Relaxed point defects in Ti3RhN (Cmcm)

Each is one defect in a periodic cell, named by the atoms that it adds and removes. Nearby atoms may have rearranged, and its site needn't be the most stable one. Unless it was free, the lattice is the bulk crystal's, which may come from another functional.

One interstitial N atom (N17Rh16Ti48), relaxed in r2SCAN with the lattice free:
81
Lattice="-5.9711 0.017 -8.186 0 -0.0341 16.372 11.9422 10.9694 8.1633" pbc="T T T"
Ti -4.483 1.362 -3.712
Rh -2.875 2.803 -1.979
Rh 0.007 2.807 -2.038
Ti 2.98 6.883 -0.47
Ti -4.483 1.353 -0.42
Ti -1.494 1.369 -0.414
N 1.488 5.508 -0.031
Ti 0.002 4.13 0.42
Ti 4.471 9.599 0.426
Rh 1.488 2.649 1.884
Rh -1.473 2.687 2.044
Ti 1.488 6.044 2.018
Ti 4.476 6.021 2.03
Rh 2.987 8.182 2.019
Ti -2.995 0.536 2.053
Ti -0.005 0.507 2.055
Ti 4.471 9.596 3.63
Ti 7.459 9.592 3.633
Ti 0.029 4.126 3.668
Ti 2.946 4.126 3.668
N 1.488 5.647 4.015
N 4.473 5.496 4.069
N 5.952 10.959 4.075
Ti -1.526 1.354 4.539
Ti 2.993 6.896 4.522
Ti 5.973 6.864 4.508
N 1.488 3.262 4.854
Ti 1.488 4.974 6.083
Ti 4.493 4.981 6.111
Rh 4.482 8.295 6.126
Rh 7.459 8.292 6.116
Ti 5.965 10.445 6.12
Ti 8.953 10.445 6.12
Rh -0.121 2.786 6.207
Ti 2.981 6.86 7.726
Ti 5.966 6.866 7.716
Ti -4.484 1.352 7.774
Ti -1.501 1.352 7.772
N 1.488 5.473 8.151
N 4.476 5.485 8.167
N 8.954 10.965 8.172
Ti -0.014 4.091 8.585
Ti 2.989 4.091 8.585
Ti 4.476 9.582 8.612
Ti 7.459 9.582 8.613
Ti -2.991 0.49 10.241
Ti -0.001 0.519 10.239
Rh -1.522 2.67 10.23
Rh 1.488 2.669 10.211
Ti 1.488 5.988 10.209
Ti 4.47 6.004 10.216
Rh 2.977 8.149 10.21
Rh 5.959 8.165 10.205
Ti -0.014 4.081 11.818
Ti 2.989 4.081 11.818
Ti 4.476 9.579 11.816
Ti 7.459 9.594 11.807
N 1.488 5.463 12.254
N 4.473 5.479 12.255
N 5.972 10.956 12.261
N 8.945 10.956 12.261
Ti -1.47 1.337 12.725
Ti 1.488 1.358 12.748
Ti 2.973 6.847 12.694
Ti 5.953 6.879 12.708
Rh 2.968 2.773 14.335
Ti 1.488 4.937 14.3
Ti 4.453 4.964 14.297
Rh 4.464 8.278 14.312
Rh 7.459 8.279 14.318
Ti 5.97 10.414 14.309
Ti 8.948 10.414 14.309
Ti 5.965 6.843 15.912
N 4.47 5.468 16.353
N 5.974 10.928 16.356
N 8.944 10.928 16.356
N 11.934 10.948 16.358
Ti 2.973 4.096 16.792
Ti 7.459 9.549 16.795
Rh 5.97 8.132 18.396
N 8.965 10.924 20.447
